Relaxed structures: Au(111) on ZrO2(101) (tetragonal zirconia structure)

The metal film is strained to fit the substrate, and the learned potential PET-MAD placed it. DFT then relaxed the substrate's upper half and the film's two nearest planes, with the rest of the film rigid.

The substrate's slab alone (24 O and 12 Zr atoms), relaxed in r2SCAN+rVV10:
36
Lattice="0 -7.187 0 6.3211 -3.5935 0 0 0 29.0401" pbc="T T F"
O 5.3 -8.796 5.5
O 5.3 -5.202 5.5
O 1.806 -7.143 5.751
O 1.806 -3.549 5.751
Zr 0.832 -5.314 6.36
Zr 0.832 -1.721 6.36
Zr 4.074 -7.261 6.455
Zr 4.074 -3.667 6.455
O 3.239 -8.99 7.049
O 3.239 -5.397 7.049
O 5.955 -7.078 7.276
O 5.955 -3.484 7.276
O 1.065 -5.293 8.438
O 1.065 -1.7 8.438
O 3.822 -7.187 8.737
O 3.822 -3.594 8.737
Zr 6.129 -7.187 9.327
Zr 2.968 -5.39 9.327
Zr 6.129 -3.594 9.327
Zr 2.968 -1.797 9.327
O 5.236 -8.977 9.942
O 5.236 -5.383 9.935
O 1.703 -7.107 10.208
O 1.706 -3.515 10.208
O 3.116 -8.899 11.376
O 3.118 -5.318 11.379
O 5.866 -7.179 11.597
O 5.871 -3.588 11.601
Zr 5.004 -9.023 12.183
Zr 5.007 -5.428 12.188
Zr 1.928 -7.136 12.294
Zr 1.927 -3.543 12.293
O 0.964 -5.352 12.911
O 0.963 -1.761 12.913
O 3.804 -7.075 13.129
O 3.803 -3.477 13.121

The strained film alone (28 Au atoms), relaxed in r2SCAN+rVV10:
28
Lattice="0 -7.187 0 6.3211 -3.5935 0 0 0 29.0401" pbc="T T F"
Au 4.523 -6.291 15.645
Au 3.62 -3.725 15.644
Au 0.909 -3.211 15.64
Au 5.426 -8.858 15.671
Au 2.715 -8.345 15.686
Au 1.814 -5.777 15.661
Au 0.005 -0.645 15.651
Au 4.208 -7.812 18.317
Au 1.498 -7.299 18.322
Au 6.013 -5.759 18.314
Au 3.304 -5.246 18.304
Au 0.595 -4.732 18.319
Au 5.109 -3.193 18.313
Au 2.4 -2.679 18.313
Au 5.539 -7.297 20.884
Au 2.83 -6.784 20.884
Au 0.121 -6.271 20.884
Au 4.636 -4.73 20.884
Au 1.927 -4.217 20.884
Au 3.733 -2.164 20.884
Au 1.024 -1.65 20.884
Au 5.238 -8.837 23.251
Au 2.529 -8.324 23.251
Au 4.335 -6.271 23.251
Au 1.626 -5.757 23.251
Au 6.141 -4.217 23.251
Au 3.432 -3.704 23.251
Au 0.723 -3.19 23.251

The substrate's slab alone (24 O and 12 Zr atoms), relaxed in r2SCAN+rVV10:
36
Lattice="0 -7.187 0 6.3211 -3.5935 0 0 0 29.0401" pbc="T T F"
O 5.3 -8.796 5.5
O 5.3 -5.202 5.5
O 1.806 -7.143 5.751
O 1.806 -3.549 5.751
Zr 0.832 -5.314 6.36
Zr 0.832 -1.721 6.36
Zr 4.074 -7.261 6.455
Zr 4.074 -3.667 6.455
O 3.239 -8.99 7.049
O 3.239 -5.397 7.049
O 5.955 -7.078 7.276
O 5.955 -3.484 7.276
O 1.065 -5.293 8.438
O 1.065 -1.7 8.438
O 3.822 -7.187 8.737
O 3.822 -3.594 8.737
Zr 6.129 -7.187 9.327
Zr 2.968 -5.39 9.327
Zr 6.129 -3.594 9.327
Zr 2.968 -1.797 9.327
O 5.237 -8.98 9.935
O 5.237 -5.387 9.935
O 1.702 -7.09 10.213
O 1.702 -3.496 10.213
O 3.123 -8.877 11.379
O 3.123 -5.284 11.379
O 5.86 -7.188 11.605
O 5.86 -3.595 11.605
Zr 5.006 -9.043 12.194
Zr 5.006 -5.45 12.194
Zr 1.926 -7.122 12.296
Zr 1.926 -3.528 12.296
O 0.958 -5.35 12.909
O 0.958 -1.756 12.909
O 3.789 -7.02 13.143
O 3.789 -3.426 13.143

The strained film alone (28 Au atoms), relaxed in r2SCAN+rVV10:
28
Lattice="0 -7.187 0 6.3211 -3.5935 0 0 0 29.0401" pbc="T T F"
Au 5.335 -8.864 14.907
Au 2.626 -8.35 14.907
Au 4.432 -6.297 14.907
Au 1.723 -5.783 14.907
Au 6.238 -4.243 14.907
Au 3.529 -3.73 14.907
Au 0.82 -3.217 14.907
Au 4.164 -7.827 17.581
Au 1.455 -7.314 17.581
Au 5.97 -5.774 17.581
Au 3.261 -5.26 17.581
Au 0.552 -4.747 17.581
Au 5.067 -3.207 17.581
Au 2.358 -2.694 17.581
Au 5.63 -7.31 20.152
Au 2.921 -6.796 20.152
Au 0.212 -6.283 20.152
Au 4.727 -4.743 20.152
Au 2.018 -4.229 20.152
Au 3.824 -2.176 20.152
Au 1.115 -1.663 20.152
Au 5.329 -8.85 22.52
Au 2.62 -8.336 22.52
Au 4.426 -6.283 22.52
Au 1.717 -5.77 22.52
Au 6.232 -4.229 22.52
Au 3.523 -3.716 22.52
Au 0.814 -3.203 22.52
